Relaxed structures from a DFT study of a single Rh adatom at an A step (with a square microfacet), with Ge in every second site of its edge, of Rh(111)

They can include metastable forms and reference structures, such as a clean host or a free molecule. Learned potentials proposed many of the starting structures, and made any amorphous part.

A clean slab (Ge2Rh78, net moment 2.8 μB), relaxed in r2SCAN+rVV10 with the first 40 atoms held:
80
Lattice="10.7147 0 0 0 11.0444 0 0 0 24.2" pbc="T T F"
Rh 0 1.299 2
Rh 2.679 1.299 2
Rh 5.357 1.299 2
Rh 8.036 1.299 2
Rh 1.339 10.07 2.459
Rh 4.018 10.07 2.459
Rh 6.697 10.07 2.459
Rh 9.375 10.07 2.459
Rh 0 7.796 2.919
Rh 2.679 7.796 2.919
Rh 5.357 7.796 2.919
Rh 8.036 7.796 2.919
Rh 1.339 5.522 3.378
Rh 4.018 5.522 3.378
Rh 6.697 5.522 3.378
Rh 9.375 5.522 3.378
Rh 0 3.248 3.837
Rh 2.679 3.248 3.837
Rh 5.357 3.248 3.837
Rh 8.036 3.248 3.837
Rh 1.339 0.974 4.297
Rh 4.018 0.974 4.297
Rh 6.697 0.974 4.297
Rh 9.375 0.974 4.297
Rh 0 9.745 4.756
Rh 2.679 9.745 4.756
Rh 5.357 9.745 4.756
Rh 8.036 9.745 4.756
Rh 1.339 7.471 5.216
Rh 4.018 7.471 5.216
Rh 6.697 7.471 5.216
Rh 9.375 7.471 5.216
Rh 0 5.197 5.675
Rh 2.679 5.197 5.675
Rh 5.357 5.197 5.675
Rh 8.036 5.197 5.675
Rh 1.339 2.924 6.134
Rh 4.018 2.924 6.134
Rh 6.697 2.924 6.134
Rh 9.375 2.924 6.134
Rh 2.68 0.655 6.59
Rh 5.356 0.655 6.59
Rh 8.037 0.655 6.59
Rh 10.714 0.655 6.59
Rh 1.339 9.435 7.025
Rh 4.018 9.43 7.025
Rh 6.697 9.435 7.025
Rh 9.375 9.43 7.025
Rh 2.68 7.163 7.491
Rh 5.356 7.163 7.491
Rh 8.038 7.163 7.491
Rh 10.713 7.163 7.491
Rh 1.339 4.885 7.93
Rh 4.018 4.888 7.929
Rh 6.697 4.885 7.93
Rh 9.375 4.888 7.929
Rh 0.01 2.586 8.394
Rh 2.669 2.586 8.394
Rh 5.367 2.586 8.394
Rh 8.026 2.586 8.394
Rh 1.339 0.29 8.907
Rh 6.697 0.29 8.907
Rh 4.018 0.328 8.964
Rh 9.375 0.328 8.964
Rh 0.004 9.101 9.29
Rh 2.674 9.101 9.29
Rh 5.362 9.101 9.29
Rh 8.032 9.101 9.29
Rh 1.339 6.839 9.755
Rh 4.018 6.814 9.758
Rh 6.697 6.839 9.755
Rh 9.375 6.814 9.758
Rh 0.012 4.582 10.193
Rh 2.667 4.582 10.193
Rh 5.369 4.582 10.193
Rh 8.024 4.582 10.193
Rh 1.339 2.31 10.633
Rh 6.697 2.31 10.633
Ge 4.018 2.373 10.58
Ge 9.375 2.373 10.58

A clean slab (Ge2Rh78), relaxed in PBEsol with the first 40 atoms held:
80
Lattice="10.692 0 0 0 11.0211 0 0 0 24.1489" pbc="T T F"
Rh 0 1.297 1.996
Rh 2.673 1.297 1.996
Rh 5.346 1.297 1.996
Rh 8.019 1.297 1.996
Rh 1.337 10.049 2.454
Rh 4.01 10.049 2.454
Rh 6.683 10.049 2.454
Rh 9.356 10.049 2.454
Rh 0 7.78 2.913
Rh 2.673 7.78 2.913
Rh 5.346 7.78 2.913
Rh 8.019 7.78 2.913
Rh 1.337 5.511 3.371
Rh 4.01 5.511 3.371
Rh 6.683 5.511 3.371
Rh 9.356 5.511 3.371
Rh 0 3.241 3.829
Rh 2.673 3.241 3.829
Rh 5.346 3.241 3.829
Rh 8.019 3.241 3.829
Rh 1.337 0.972 4.288
Rh 4.01 0.972 4.288
Rh 6.683 0.972 4.288
Rh 9.356 0.972 4.288
Rh 0 9.725 4.746
Rh 2.673 9.725 4.746
Rh 5.346 9.725 4.746
Rh 8.019 9.725 4.746
Rh 1.337 7.455 5.205
Rh 4.01 7.455 5.205
Rh 6.683 7.455 5.205
Rh 9.356 7.455 5.205
Rh 0 5.186 5.663
Rh 2.673 5.186 5.663
Rh 5.346 5.186 5.663
Rh 8.019 5.186 5.663
Rh 1.337 2.917 6.122
Rh 4.01 2.917 6.122
Rh 6.683 2.917 6.122
Rh 9.356 2.917 6.122
Rh 0 0.655 6.57
Rh 2.673 0.655 6.57
Rh 5.346 0.655 6.57
Rh 8.019 0.655 6.57
Rh 1.337 9.417 7.002
Rh 4.01 9.414 7.002
Rh 6.683 9.417 7.002
Rh 9.356 9.414 7.002
Rh 2.675 7.151 7.467
Rh 5.345 7.151 7.467
Rh 8.021 7.151 7.467
Rh 10.691 7.151 7.467
Rh 1.337 4.875 7.908
Rh 4.01 4.877 7.909
Rh 6.683 4.875 7.908
Rh 9.356 4.877 7.909
Rh 0.01 2.581 8.374
Rh 2.663 2.581 8.374
Rh 5.356 2.581 8.374
Rh 8.009 2.581 8.374
Rh 1.337 0.295 8.89
Rh 4.01 0.322 8.927
Rh 6.683 0.295 8.89
Rh 9.356 0.322 8.927
Rh 0.005 9.08 9.258
Rh 2.668 9.08 9.258
Rh 5.351 9.08 9.258
Rh 8.014 9.08 9.258
Rh 1.337 6.831 9.72
Rh 4.01 6.8 9.726
Rh 6.683 6.831 9.72
Rh 9.356 6.8 9.726
Rh 0.012 4.584 10.161
Rh 2.661 4.584 10.161
Rh 5.358 4.584 10.161
Rh 8.007 4.584 10.161
Rh 1.337 2.321 10.601
Rh 6.683 2.321 10.601
Ge 4.01 2.374 10.562
Ge 9.356 2.374 10.562

A clean slab (Ge2Rh78), relaxed in RPBE with the first 40 atoms held:
80
Lattice="10.9002 0 0 0 11.2357 0 0 0 24.6191" pbc="T T F"
Rh 0 1.322 2.035
Rh 2.725 1.322 2.035
Rh 5.45 1.322 2.035
Rh 8.175 1.322 2.035
Rh 1.363 10.244 2.502
Rh 4.088 10.244 2.502
Rh 6.813 10.244 2.502
Rh 9.538 10.244 2.502
Rh 0 7.931 2.969
Rh 2.725 7.931 2.969
Rh 5.45 7.931 2.969
Rh 8.175 7.931 2.969
Rh 1.363 5.618 3.437
Rh 4.088 5.618 3.437
Rh 6.813 5.618 3.437
Rh 9.538 5.618 3.437
Rh 0 3.305 3.904
Rh 2.725 3.305 3.904
Rh 5.45 3.305 3.904
Rh 8.175 3.305 3.904
Rh 1.363 0.991 4.371
Rh 4.088 0.991 4.371
Rh 6.813 0.991 4.371
Rh 9.538 0.991 4.371
Rh 0 9.914 4.839
Rh 2.725 9.914 4.839
Rh 5.45 9.914 4.839
Rh 8.175 9.914 4.839
Rh 1.363 7.601 5.306
Rh 4.088 7.601 5.306
Rh 6.813 7.601 5.306
Rh 9.538 7.601 5.306
Rh 0 5.287 5.773
Rh 2.725 5.287 5.773
Rh 5.45 5.287 5.773
Rh 8.175 5.287 5.773
Rh 1.363 2.974 6.241
Rh 4.088 2.974 6.241
Rh 6.813 2.974 6.241
Rh 9.538 2.974 6.241
Rh 0 0.668 6.693
Rh 2.725 0.668 6.693
Rh 5.45 0.668 6.693
Rh 8.175 0.668 6.693
Rh 1.363 9.601 7.133
Rh 4.088 9.596 7.132
Rh 6.813 9.601 7.133
Rh 9.538 9.596 7.132
Rh 2.726 7.289 7.609
Rh 5.449 7.289 7.609
Rh 8.177 7.289 7.609
Rh 10.899 7.289 7.609
Rh 1.363 4.969 8.059
Rh 4.088 4.972 8.058
Rh 6.813 4.969 8.059
Rh 9.538 4.972 8.058
Rh 0.01 2.628 8.539
Rh 2.715 2.628 8.539
Rh 5.46 2.628 8.539
Rh 8.165 2.628 8.539
Rh 1.363 0.297 9.054
Rh 4.088 0.33 9.103
Rh 6.813 0.297 9.054
Rh 9.538 0.33 9.103
Rh 0.005 9.257 9.434
Rh 2.72 9.257 9.434
Rh 5.456 9.257 9.434
Rh 8.17 9.257 9.434
Rh 4.088 6.929 9.912
Rh 9.538 6.929 9.912
Rh 1.363 6.968 9.907
Rh 6.813 6.968 9.907
Rh 0.012 4.671 10.358
Rh 2.713 4.671 10.358
Rh 5.462 4.671 10.358
Rh 8.163 4.671 10.358
Rh 1.363 2.364 10.814
Ge 4.088 2.425 10.762
Rh 6.813 2.364 10.814
Ge 9.538 2.425 10.762
